Relaxed surfaces of Bi3Al5O12 (Ia-3d)

Miller indices refer to the conventional cell with roughly a = 12.2 Å. A slab's termination, or an adsorbate's site, needn't be the most stable one. Unless it was free, the lattice is the bulk crystal's, which may come from another functional.

A (411) slab (80 Al, 48 Bi and 192 O atoms), relaxed in r2SCAN with the first 124 atoms held:
320
Lattice="17.3504 0 0 -8.6752 18.4028 0 0 0 26.9245" pbc="T T F"
O 7.104 18.111 11.194
O -0.105 7.098 11.293
O 3.466 9.619 11.287
Al 7.591 2.045 11.417
Bi 16.266 2.045 11.417
O -3.361 9.47 11.392
Al -3.253 11.246 11.417
Bi 5.422 11.246 11.417
O 7.976 7.658 11.491
O 2.767 4.177 11.568
O 0.871 10.549 11.616
O -5.037 17.057 11.561
O 7 13.23 11.672
Al 4.338 3.067 11.778
Al 13.013 3.067 11.778
O 13.118 6.919 11.797
O 7.699 10.598 11.791
Al 0 12.269 11.778
Al 8.675 12.269 11.778
O 9.651 13.939 11.766
O 4.233 17.618 11.759
O 10.351 11.307 11.884
O -0.871 13.988 11.941
O 5.908 1.957 11.989
O 5.037 7.48 11.996
Al 1.084 4.09 12.14
Bi 9.76 4.09 12.14
Bi -5.422 13.291 12.14
Al 3.253 13.291 12.14
O 9.375 16.879 12.065
O 3.361 15.067 12.164
O -3.466 14.918 12.269
O 0.105 17.44 12.264
O 10.246 6.426 12.363
Bi 2.169 0.511 12.501
Bi 10.844 0.511 12.501
O 14.688 3.748 12.465
Al 2.169 9.713 12.501
Al 10.844 9.713 12.501
O 6.013 15.677 12.537
O 1.571 12.999 12.64
O 8.78 1.986 12.739
O 5.209 4.507 12.733
O 12.037 4.358 12.838
O 0.699 2.546 12.937
Bi 3.253 6.134 12.863
Al 11.928 6.134 12.863
Bi 1.084 15.336 12.863
Al 9.76 15.336 12.863
O -3.638 11.945 13.007
O -2.767 17.468 13.013
O 7.804 5.437 13.062
O 1.676 8.118 13.118
O 12.908 1.807 13.243
O 0.976 5.486 13.237
Al 0 7.157 13.224
Al 8.675 7.157 13.224
O -0.976 8.827 13.212
O 4.442 12.506 13.205
Al -4.338 16.358 13.224
Al 4.338 16.358 13.224
O -1.676 6.195 13.33
O 3.638 2.368 13.441
O 9.546 8.877 13.386
O -5.908 15.248 13.435
O -0.699 11.767 13.511
Bi -3.253 8.179 13.586
Al 5.422 8.179 13.586
O 5.314 9.955 13.61
Al -1.084 17.38 13.586
Bi 7.591 17.38 13.586
O 12.141 9.807 13.715
O 8.57 12.328 13.709
O 15.78 1.314 13.809
Al -2.169 4.601 13.947
Al 6.506 4.601 13.947
Bi -2.169 13.802 13.947
Bi 6.506 13.802 13.947
O 2.662 17.039 13.911
O 2.662 10.565 13.983
O 7.104 7.887 14.086
O 8.57 15.277 14.185
O -5.209 17.798 14.179
Bi 5.422 1.022 14.309
Al 14.097 1.022 14.309
Al -1.084 10.224 14.309
Bi 7.591 10.224 14.309
O 5.314 17.649 14.284
O -0.699 15.837 14.383
O 0.871 0.325 14.508
O 12.313 6.833 14.453
O 11.442 12.356 14.459
O 7 3.006 14.564
O 7.699 0.374 14.683
Al 0 2.045 14.67
Al 8.675 2.045 14.67
O 9.651 3.715 14.658
O 4.233 7.394 14.651
Al -4.338 11.246 14.67
Al 4.338 11.246 14.67
O 4.442 15.098 14.689
O 10.351 1.083 14.776
O -0.871 3.765 14.832
O -2.767 10.136 14.881
O -3.638 15.659 14.887
Al 3.253 3.067 15.032
Bi 11.928 3.067 15.032
O 9.375 6.655 14.957
Bi 1.084 12.269 15.032
Al 9.76 12.269 15.032
O 3.361 4.843 15.056
O 13.884 4.695 15.161
O 0.105 7.216 15.155
O 1.571 14.605 15.254
O 6.013 5.453 15.429
Bi 2.169 8.69 15.393
Bi 10.844 8.69 15.393
O 6.013 11.928 15.357
Al -6.506 17.892 15.393
Al 2.169 17.892 15.393
O 1.571 2.776 15.532
O 0.105 10.165 15.631
O -3.466 12.686 15.625
O 3.361 12.538 15.73
O 6.416 8.051 7.077
O 14.883 1.156 7.151
Bi 5.332 9.902 7.157
O 4.379 3.864 7.515
O 7.072 10.921 7.583
O 13.026 5.155 7.781
Bi 7.838 1.2 7.925
O -3.537 12.073 7.933
O 3.744 11.762 8.022
O 7.76 13.895 7.954
Al 16.251 0.962 8.105
O 7.24 3.394 8.057
O -0.211 14.546 8.135
Al 6.553 6.864 8.235
Bi -1.756 15.986 8.15
Bi 6.634 16.093 8.239
Bi 13.781 2.605 8.323
Al 14.453 5.955 8.3
Al -3.429 10.393 8.314
O 12.05 1.552 8.391
O 11.218 12.744 8.394
Al 5.557 3.108 8.517
O -1.77 10.08 8.547
O -0.248 17.435 8.467
O 5.702 1.337 8.602
O -1.558 4.942 8.597
Al 7.307 12.298 8.594
O 8.096 17.798 8.564
O 3.857 9.015 8.705
Bi -1.245 12.403 8.699
O 9.421 2.367 8.806
O 2.78 14.331 8.82
O 1.699 3.22 8.866
O 0.989 5.689 8.945
O 7.801 5.822 8.866
O 12.672 9.402 8.854
O -0.739 2.397 8.98
Al 8.608 4.064 9.025
Bi 3.276 4.939 8.951
O -4.112 16.944 8.985
Al 0.028 4.169 9.073
Al -4.48 13.137 9.081
Al 4.179 13.119 9.113
Bi 9.691 14.158 9.102
Al 11.979 5.161 9.234
O 5.253 17.494 9.195
O 0.864 8.655 9.298
Bi 2.446 10.494 9.281
Al 1.082 14.338 9.319
O 5.253 6.745 9.387
O -2.879 7.28 9.437
O 10.261 4.741 9.451
O 11.893 6.883 9.51
O 8.909 9.24 9.508
Bi 10.625 10.697 9.507
O 5.821 12.415 9.479
O -2.694 13.948 9.523
Al 10.81 1.604 9.575
O -7.061 16.571 9.573
Al 2.035 1.828 9.771
O 8.719 12.196 9.834
O 5.146 14.819 9.773
Bi 3.365 16.258 9.909
Al 1.189 7.077 9.992
O 0.552 12.817 10.044
Al -5.401 16.28 9.984
O 5.037 3.811 10.133
Bi 9.821 7.228 10.05
O -5.229 14.515 10.053
O 7.664 15.745 10.106
O 10.356 0.006 10.245
O 5.947 9.26 10.237
O 7.754 0.691 10.297
O 13.089 4.303 10.344
Al 4.377 8.202 10.316
Al 12.944 8.195 10.273
O -1.626 16.331 10.32
Al 8.803 17.319 10.274
Al 0.072 17.429 10.33
O -4.503 11.94 10.435
O 1.042 15.75 10.429
Bi -3.306 18.387 10.391
O 0.905 0.712 10.459
Bi -0.826 9.24 10.524
O 2.843 7.036 10.639
O 13.988 1.736 10.665
O 7.967 3.639 10.704
Al 7.61 9.208 10.697
O 3.517 12.49 10.653
Al 5.439 18.354 10.703
O 3.451 1.669 10.75
O -0.134 4.141 10.895
O -1.611 11.655 10.877
Bi 6.418 5.659 11.024
O 11.269 8.857 11.039
Al -2.19 14.801 11.025
Al 6.455 14.794 11.009
O 11.303 2.395 11.141
Bi -2.205 5.68 11.078
Bi 0.992 5.079 15.565
Al 9.688 5.126 15.643
Bi -5.405 14.337 15.591
Al 3.234 14.294 15.64
O 13.658 1.707 15.819
O 9.443 10.703 15.776
O 4.515 2.462 16.073
Al 4.375 6.113 16.128
O -2.759 7.231 16.064
O -0.938 13.599 16.097
Al 8.677 15.292 16.14
O -6.958 16.323 16.093
O 7.669 16.943 16.08
Al 13.013 6.048 16.169
O 9.63 13.614 16.178
Al -0.151 15.327 16.166
Bi 7.451 7.154 16.349
O 4.182 10.047 16.293
O 6.971 14.384 16.314
O 0.948 17.025 16.348
O -0.588 1.48 16.447
O 12.377 10.456 16.383
Bi 5.488 16.39 16.371
Al -1.068 7.172 16.472
Al -3.271 16.352 16.491
O 8.687 2.119 16.618
O 11.195 5.083 16.568
O -3.482 18.11 16.603
O 2.688 0.465 16.824
O 3.374 17.974 16.768
Bi 6.514 3.558 16.938
O 2.332 7.005 16.932
O 7.11 9.459 16.907
Al 6.493 12.742 16.909
O -1.592 16.223 16.864
O 5.331 7.418 17.002
O 12.254 7.542 17.026
Al -2.254 12.682 17.023
O 8.641 5.172 17.097
Bi 7.532 0.099 17.168
O -0.65 5.647 17.246
Al 7.629 18.33 17.217
Bi 15.337 3.608 17.277
Al 5.399 9.123 17.312
Bi -3.37 9.187 17.281
O 3.537 15.027 17.264
Al 13.216 1.014 17.376
Al 4.376 1.182 17.37
Al -0.105 10.281 17.428
Al 8.689 10.294 17.414
O 9.641 8.63 17.47
O -1.763 11.006 17.483
O -4.485 15.532 17.483
O 11.695 2.096 17.58
O 4.6 4.886 17.572
O -0.495 8.418 17.589
O 7.836 11.931 17.634
O 5.91 18.24 17.613
O 0.724 11.921 17.748
O 13.527 4.954 17.788
Bi 1.156 1.773 17.88
Al 9.938 2.057 17.922
O 0.593 15.015 17.902
O 6.087 1.646 17.954
Al 11.597 10.918 17.979
O -5.575 12.685 17.957
O 8.962 15.335 17.995
O 1.756 4.35 18.122
O 1.598 9.487 18.094
Al 3.384 3.923 18.245
Al 10.081 5.18 18.154
Al 1.208 7.731 18.189
Bi 3.31 10.824 18.209
O 5.26 12.903 18.159
Bi 1.917 16.933 18.238
Al 11.099 7.997 18.347
O -2.964 13.441 18.417
Al 1.046 13.451 18.406
Al 3.882 13.805 18.409
Bi -6.707 16.521 18.424
O -8.439 18.235 18.395
O 9.941 10.962 18.504
O 9.599 0.437 18.581
O 3.528 2.245 18.583
O 13.999 2.185 18.563
Bi 9.55 13.178 18.596
Al -4.562 14.067 18.571
Al 0.281 5.124 18.746
O 10.063 3.574 18.841
O 12.131 9.436 18.804
O 4.763 9.56 18.865
O -0.746 3.734 19.02
Bi 12.549 3.613 19.089
O 10.638 6.497 19.083
O 2.503 13.483 19.344
O 0.806 6.619 19.422
O -5.944 14.72 19.483

A (321) slab (80 Al, 48 Bi and 192 O atoms), relaxed in r2SCAN with the first 138 atoms held:
320
Lattice="10.6249 0 0 -3.5416 26.5031 0 0 0 28.7631" pbc="T T F"
O 9.014 11.457 11.491
O 3.702 11.663 11.531
O 1.931 16.966 11.538
O 8.385 14.354 11.631
O 7.243 16.829 11.696
O 9.499 1.736 12.041
O 0.469 13.164 12.044
Al 9.739 5.916 12.148
Bi 7.969 9.229 12.148
Bi 2.656 19.167 12.148
Al 0.885 22.48 12.148
O -0.817 22.995 12.085
O 5.152 25.584 12.11
O 6.438 1.886 12.171
O -0.16 25.652 12.308
O 1.125 3.26 12.435
O 4.187 3.448 12.37
O 6.615 7.083 12.377
Bi 2.656 1.42 12.558
O 0.817 6.228 12.562
Bi 4.427 8.046 12.558
Al 0 11.358 12.558
Al 5.312 11.358 12.558
Bi 6.198 14.671 12.558
O -0.817 16.489 12.554
Bi -2.656 21.297 12.558
Al -1.771 24.61 12.558
Al 3.542 24.61 12.558
O 4.01 15.634 12.739
O 6.438 19.269 12.746
O -1.125 19.457 12.681
O 7.243 23.568 12.808
O 4.187 20.831 12.945
Al 9.739 0.237 12.968
Bi 7.969 3.55 12.968
Bi 2.656 13.488 12.968
Al 0.885 16.801 12.968
O 1.931 23.636 13.006
O -2.725 26.225 13.032
O -0.469 9.553 13.073
O 1.125 20.981 13.075
O 3.382 5.888 13.42
O 2.24 8.362 13.485
O 8.694 5.751 13.579
O 6.923 11.054 13.586
O 1.611 11.26 13.625
O 4.358 10.141 13.72
O 4.844 12.844 13.706
Al 6.198 1.183 13.788
Al 4.427 4.496 13.788
Bi -0.885 14.435 13.788
Bi 7.969 17.748 13.788
O 1.125 18.354 13.803
O 4.496 23.634 13.929
O 3.073 25.958 13.865
O 6.129 4.95 14.038
O 1.302 15.396 13.977
O 4.187 18.316 13.998
O -0.954 12.058 14.089
Al 0.885 3.313 14.198
Al 1.771 6.626 14.198
Al 7.083 6.626 14.198
Al 2.656 9.939 14.198
Al 4.427 16.564 14.198
Al 0 19.877 14.198
Al 5.312 19.877 14.198
Al 6.198 23.19 14.198
O 4.496 1.194 14.306
O 8.037 8.301 14.357
O 6.438 21.439 14.397
O -1.302 24.359 14.419
O 7.552 13.796 14.531
O 6.129 16.121 14.466
Al -0.885 8.755 14.608
Al 7.969 12.068 14.608
O -1.125 21.401 14.592
Bi 2.656 22.007 14.608
Bi 0.885 25.32 14.608
O 9.323 0.408 14.689
O 9.808 3.111 14.675
O 1.931 1.992 14.77
O 7.243 2.198 14.81
O 5.472 7.501 14.817
O 1.302 4.889 14.91
O 0.16 7.363 14.975
O 4.01 3.698 15.323
O -1.125 18.774 15.32
Bi 6.198 9.702 15.427
Al 4.427 13.015 15.427
O 2.725 13.529 15.364
O -1.931 16.118 15.389
Al -0.885 22.954 15.427
Bi -2.656 26.266 15.427
O 6.438 18.924 15.45
O 3.382 16.187 15.587
O 4.187 20.485 15.649
O 1.125 20.298 15.714
O 6.615 24.121 15.656
Al 3.542 1.893 15.837
Al 8.854 1.893 15.837
Bi 9.739 5.206 15.837
O 2.725 7.023 15.833
Bi 0.885 11.832 15.837
Al 1.771 15.145 15.837
Al 7.083 15.145 15.837
Bi 2.656 18.458 15.837
O 0.817 23.266 15.841
Bi 4.427 25.083 15.837
O 7.552 6.169 16.018
O -0.645 9.804 16.025
O 2.416 9.992 15.96
O 0.16 14.102 16.087
Bi 6.198 4.023 16.247
Al 4.427 7.336 16.247
O 7.729 11.365 16.224
Al -0.885 17.274 16.247
Bi -2.656 20.587 16.247
O 5.472 14.171 16.285
O 0.817 16.76 16.311
O 3.073 0.088 16.352
O 4.667 11.515 16.354
O 3.382 22.926 16.699
O 2.24 25.4 16.764
O -0.16 1.589 16.865
O 5.152 1.794 16.904
O -1.931 22.789 16.858
O 7.9 0.675 16.999
O 8.385 3.379 16.985
Bi 2.656 4.969 17.067
Bi 0.885 8.282 17.067
O 4.667 8.888 17.082
O 6.615 16.493 17.143
Al 6.198 18.221 17.067
Al 4.427 21.534 17.067
O 8.037 14.168 17.208
O 4.844 5.93 17.256
O 7.729 8.851 17.277
O 6.129 21.988 17.317
O -0.366 18.518 7.398
Al -0.721 20.164 7.663
O 5.981 14.025 7.926
O -2.429 20.175 7.876
O 5.855 16.98 8.063
Al 4.603 22.1 8.053
Bi 7.936 18.005 8.248
O 2.252 19.28 8.243
O 5.658 20.808 8.167
O 2.909 21.951 8.212
Bi -1.18 14.449 8.349
O 0.301 21.339 8.269
O 2.073 0.056 8.377
Al 6.632 12.568 8.429
O 4.947 23.712 8.473
O -0.727 6.244 8.711
O 5.889 11.117 8.692
Bi 2.95 1.875 8.838
O 5.001 8.478 8.78
Bi 4.366 18.608 8.763
Al 6.076 15.498 8.913
Bi 1.084 17.691 8.949
Al 0.838 5.703 8.996
O 2.641 11.449 9.042
O -3.018 22.697 9.026
O 2.28 6.651 9.123
O 0.231 13.034 9.105
Bi 7.959 4.022 9.233
O 8.16 12.803 9.2
O 3.153 16.761 9.163
Al 1.844 20.838 9.212
O 7.855 15.61 9.346
Al 7.139 20.918 9.288
O -0.212 8.686 9.416
Bi -0.71 10.692 9.367
O 6.608 2.406 9.496
Al 8.896 7.517 9.51
Al 3.711 7.638 9.497
Al 6.094 9.576 9.525
Bi 2.642 23.923 9.463
O 6.388 26.152 9.485
O 9.424 2.489 9.575
O 7.394 6.566 9.604
O 7.897 9.223 9.609
Bi 3.942 12.961 9.613
Bi -0.917 23.107 9.633
O 0.567 24.865 9.578
O 1.076 4.139 9.701
Al -2.536 26.376 9.721
O 4.136 3.682 9.847
O 6.757 19.013 9.803
O -0.306 15.327 10.085
O -1.397 17.826 10.181
Bi 6.261 23.956 10.242
Bi 8.227 0.733 10.343
O 1.354 1.543 10.447
O 5.108 15.208 10.377
O 0.813 19.457 10.384
O 3.402 20.458 10.367
O -1.852 20.727 10.404
O 4.237 1.17 10.542
Al 2.611 10.603 10.535
Al 0.768 13.96 10.49
O 1.391 22.266 10.467
O 3.023 8.898 10.635
O 2.501 14.338 10.636
O 4.57 6.55 10.67
O -2.144 24.942 10.715
Al 5.426 2.796 10.854
Al 0.042 2.966 10.868
Al 6.316 6.157 10.872
Al -1.802 16.163 10.937
Al 3.56 16.222 10.869
Al -0.875 19.365 10.924
O 6.14 21.446 10.858
Al 0.918 25.918 10.907
Al 7.97 12.773 11.014
O 6.578 4.417 11.108
Bi 2.9 4.817 11.11
O 0.894 10.68 11.054
O 4.533 17.856 11.073
O 3.935 23.214 11.245
O 2.593 25.497 11.208
O 9.482 4.42 11.287
O 9.293 7.392 11.324
Al 6.226 18.268 11.306
Al 4.456 21.523 11.336
O 5.78 9.839 11.354
O 6.281 12.554 11.408
Bi 0.836 8.258 11.482
O 2.622 2.571 17.328
Al 6.186 0.47 17.425
Al -0.898 13.757 17.427
Al 1.8 23.644 17.423
Al 3.624 10.342 17.471
Al 8.986 10.475 17.481
Al 0.84 20.359 17.465
Al 7.078 23.663 17.451
Al 8.081 6.947 17.601
O -0.641 12.049 17.637
O 2.296 14.734 17.641
Al 0.872 2.62 17.732
O 0.486 4.375 17.67
O -0.75 6.973 17.664
Bi 4.34 15.792 17.687
O 4.499 18.134 17.678
Bi 6.143 12.411 17.891
O -0.8 20.025 17.942
Al -0.728 25.817 17.9
O 2.389 11.659 18.001
O -1.377 17.367 17.953
O 5.508 24.555 17.996
O 1.858 18.939 18.083
O 7.196 19.209 18.089
O -2.373 25.199 18.053
O 1.393 21.877 18.211
O 0.424 24.553 18.331
O -0.322 9.689 18.614
Al 2.66 13.313 18.629
O 3.918 20.685 18.576
O 1.592 6.703 18.696
O 4.974 10.752 18.746
Al 7.967 3.773 18.753
O 6.172 4.233 18.836
O 6.793 6.967 18.791
Bi 0.829 17.028 18.834
O 8.786 5.292 18.891
Al 5.431 5.859 18.937
O 2.664 9.245 18.932
O -0.503 14.682 18.887
Bi 8.01 15.843 18.923
Al -0.069 5.593 18.966
O 5.736 0.43 19.116
Bi 4.353 2.419 19.146
Bi 6.358 9.091 19.117
O 7.914 11.118 19.106
O 4.348 13.66 19.074
O 2.764 23.976 19.097
Bi 9.136 0.666 19.195
Al 3.534 18.882 19.236
Al -1.866 19.056 19.158
O 3.013 0.399 19.319
O 3.199 4.377 19.308
O 0.863 2.371 19.45
Al 2.908 7.566 19.356
O 7.392 23.231 19.358
Al 4.542 24.312 19.445
Bi -0.922 22.265 19.506
Bi 6.299 21.275 19.616
O 8.129 2.385 19.735
Bi 1.131 10.753 19.653
O 4.427 7.026 19.837
O 3.007 16.954 19.751
Al -2.486 24.795 19.892
O 1.585 13.07 19.968
O 5.781 15.958 20.006
O -0.283 18.487 20.14
O -2.255 20.578 20.119
Bi 2.759 21.849 20.1
Bi 1.319 25.339 20.143
O 7.778 17.758 20.163
Al 1.8 3.776 20.312
Al 8.118 12.407 20.282
Al 6.085 17.641 20.338
O 4.979 18.877 20.336
O 4.795 22.802 20.317
O 4.492 25.789 20.322
Al 1.725 1.107 20.376
Al 0.203 14.042 20.394
O 0.617 5 20.463
O 6.67 13.309 20.501
Al 5.219 14.332 20.512
O 2.411 19.534 20.568
O -1.01 24.181 20.605
O -2.92 26.305 20.65
Al 0.726 19.706 20.772
O -1.038 12.924 20.939
Al 2.702 15.742 20.985
O 0.376 21.337 21.034
O 1.009 15.466 21.073
O 2.625 2.418 21.16
O 3.947 14.776 21.602

A (211) slab (60 Al, 36 Bi and 144 O atoms), relaxed in r2SCAN with the first 120 atoms held:
240
Lattice="10.6249 0 0 0 17.3504 0 0 0 30.0534" pbc="T T F"
O 10.156 0.105 11.558
Bi 7.969 1.084 11.554
Bi 2.656 7.591 11.554
O 4.844 8.57 11.558
Al 7.969 9.76 11.554
Al 2.656 16.266 11.554
O 3.073 2.662 11.774
O 8.385 6.013 11.774
O 9.671 9.375 11.901
O 4.358 16.651 11.901
O 10.465 4.233 11.995
O 5.152 4.442 11.995
O 2.416 12.141 12.239
O 7.729 13.884 12.239
O 7.9 3.361 12.299
O 2.587 5.314 12.299
O 9.979 12.313 12.338
O 4.667 13.712 12.338
O 5.781 1.571 12.404
O 0.469 7.104 12.404
Al 6.198 3.253 12.806
Al 0.885 5.422 12.806
O 1.611 9.546 12.808
Bi 6.198 11.928 12.806
Bi 0.885 14.097 12.806
O 6.923 16.479 12.808
O 6.923 9.651 12.99
O 1.611 16.374 12.99
O 0.954 1.676 13.272
O 6.267 7 13.272
Al 0 0 13.432
Al 5.312 0 13.432
Al 2.656 2.169 13.432
Al 7.969 6.506 13.432
Al 0 8.675 13.432
Al 5.312 8.675 13.432
Al 2.656 10.844 13.432
Al 7.969 15.182 13.432
O 4.358 10.351 13.592
O 9.671 15.675 13.592
O 9.014 0.976 13.875
O 3.702 7.699 13.875
O 3.702 0.871 14.056
Bi 9.739 3.253 14.058
Bi 4.427 5.422 14.058
O 9.014 7.804 14.056
Al 9.739 11.928 14.058
Al 4.427 14.097 14.058
O 5.958 3.638 14.527
O 0.645 5.037 14.527
O 10.156 10.246 14.46
O 4.844 15.78 14.46
O 2.896 3.466 14.626
O 8.209 5.209 14.626
O 8.037 12.037 14.565
O 2.725 13.989 14.565
O 5.472 12.908 14.87
O 0.16 13.118 14.87
O 6.267 0.699 14.963
O 0.954 7.976 14.963
O 2.24 11.337 15.09
O 7.552 14.688 15.09
Al 7.969 1.084 15.31
Al 2.656 7.591 15.31
O 5.781 8.78 15.307
Bi 7.969 9.76 15.31
Bi 2.656 16.266 15.31
O 0.469 17.245 15.307
O 8.209 2.767 15.837
O 2.896 5.908 15.837
Bi 4.427 2.169 15.937
Al 1.771 4.338 15.937
Al 7.083 4.338 15.937
Bi 9.739 6.506 15.937
Bi 4.427 10.844 15.937
Al 1.771 13.013 15.937
Al 7.083 13.013 15.937
Bi 9.739 15.182 15.937
O 0.645 2.767 16.036
O 5.958 5.908 16.036
Al 0.885 1.084 16.563
Al 6.198 7.591 16.563
O 3.073 8.78 16.567
Bi 0.885 9.76 16.563
Bi 6.198 16.266 16.563
O 8.385 17.245 16.567
O 6.615 11.337 16.783
O 1.302 14.688 16.783
O 2.587 0.699 16.91
O 7.9 7.976 16.91
O 3.382 12.908 17.003
O 8.694 13.118 17.003
O 5.958 3.466 17.247
O 0.645 5.209 17.247
O 2.896 3.638 17.346
O 8.209 5.037 17.346
O 0.817 12.037 17.308
O 6.129 13.989 17.308
O 9.323 10.246 17.413
O 4.01 15.78 17.413
O 5.152 0.871 17.817
Bi 9.739 3.253 17.815
Bi 4.427 5.422 17.815
O 10.465 7.804 17.817
Al 9.739 11.928 17.815
Al 4.427 14.097 17.815
O 10.465 0.976 17.998
O 5.152 7.699 17.998
O 4.496 10.351 18.281
O 9.808 15.675 18.281
Al 3.542 0 18.441
Al 8.854 0 18.441
Al 6.198 2.169 18.441
Al 0.885 6.506 18.441
Al 3.542 8.675 18.441
Al 8.854 8.675 18.441
Al 6.198 10.844 18.441
Al 0.885 15.182 18.441
O 7.9 1.676 18.601
O 2.587 7 18.601
O 9.658 3.329 7.328
O 4.346 5.346 7.328
O 6.71 3.411 7.361
O 1.398 5.265 7.361
Bi 2.941 3.916 7.487
Bi 8.253 4.759 7.487
O 8.601 0.621 7.774
O 3.289 8.054 7.774
O 7.8 10.644 8.017
O 2.488 15.381 8.017
Al 9.683 1.868 8.244
Al 4.37 6.807 8.244
O 3.572 0.123 8.451
O 0.775 1.338 8.538
O 6.087 7.337 8.538
O 8.885 8.552 8.451
O 0.622 9.817 8.465
Al 9.507 10.265 8.495
Al 4.195 15.76 8.495
O 5.934 16.209 8.465
Al 7.273 0.013 8.636
Al 1.961 8.662 8.636
Al 7.089 8.874 8.711
Bi 6.248 11.993 8.654
Bi 0.936 14.032 8.654
Al 1.776 17.151 8.711
Al 6.283 3.206 9.011
Al 0.97 5.469 9.011
O 5.633 9.909 9.038
O 0.321 16.116 9.038
O 6.579 1.474 9.519
O 1.266 7.201 9.519
O 4.602 3.372 9.584
O 9.915 5.304 9.584
O 9.754 11.717 9.585
O 2.185 12.571 9.644
O 7.497 13.454 9.644
O 4.441 14.309 9.585
O 2.075 4.227 9.73
O 7.387 4.448 9.73
O 9.328 2.54 10.032
O 4.015 6.135 10.032
O 2.802 9.497 10.032
O 8.115 16.528 10.032
Bi 4.354 1.197 10.373
Bi 9.666 7.478 10.373
Al 4.495 9.915 10.362
Al 9.808 16.11 10.362
O 2.121 0.159 10.486
O 7.433 8.516 10.486
Bi 0.845 2.129 10.732
Bi 6.158 6.546 10.732
Bi 0.987 11 10.682
O 4.703 11.663 10.715
O 10.015 14.363 10.715
Bi 6.299 15.025 10.682
Al 8.893 4.322 10.866
Al 3.581 4.353 10.866
Al 8.821 12.849 10.876
Al 3.508 13.176 10.876
O 7.649 11.401 11.137
O 2.337 14.625 11.137
O 1.908 9.718 18.946
Bi 2.561 11.89 18.938
Bi 7.874 14.136 18.938
O 7.22 16.307 18.946
Al 2.658 3.225 19.033
Al 7.97 5.451 19.033
O 7.359 9.703 19.145
O 2.046 16.323 19.145
O 3.131 1.557 19.514
O 8.444 7.118 19.514
O 9.411 12.28 19.484
O 4.099 13.746 19.484
O 1.008 3.355 19.667
O 6.32 5.32 19.667
O 6.485 12.09 19.698
O 1.172 13.935 19.698
O 8.936 4.265 19.938
O 3.624 4.41 19.938
O 9.74 9.388 20.043
O 4.428 16.637 20.043
O 5.704 2.641 20.094
O 0.391 6.034 20.094
O 3.964 8.809 20.405
Al 0.857 9.761 20.41
Al 6.17 16.265 20.41
O 9.277 17.216 20.405
Bi 0.824 1.261 20.643
Bi 6.136 7.415 20.643
Al 10.606 12.941 20.598
Al 5.293 13.085 20.598
Bi 8.041 10.708 20.878
O 0.878 11.471 20.925
O 6.19 14.555 20.925
Bi 2.728 15.317 20.878
Bi 7.992 2.114 21.016
Al 10.597 4.322 20.997
Al 5.284 4.353 20.997
Bi 2.679 6.561 21.016
Al 4.697 10.154 21.201
Al 10.01 15.872 21.201
O 4.315 11.819 21.329
O 9.628 14.207 21.329
Bi 4.494 1.306 21.422
Bi 9.806 7.369 21.422
O 6.518 0.237 21.484
O 1.206 8.438 21.484
O 10.104 2.624 21.634
O 4.792 6.052 21.634
O 6.279 9.774 21.75
O 0.967 16.252 21.75
O 6.873 3.93 22.046
O 1.56 4.745 22.046
O 2.15 1.827 22.265
O 4.321 3.423 22.292
Al 2.614 3.462 22.323
Al 7.926 5.213 22.323
O 9.633 5.252 22.292
O 7.463 6.849 22.265
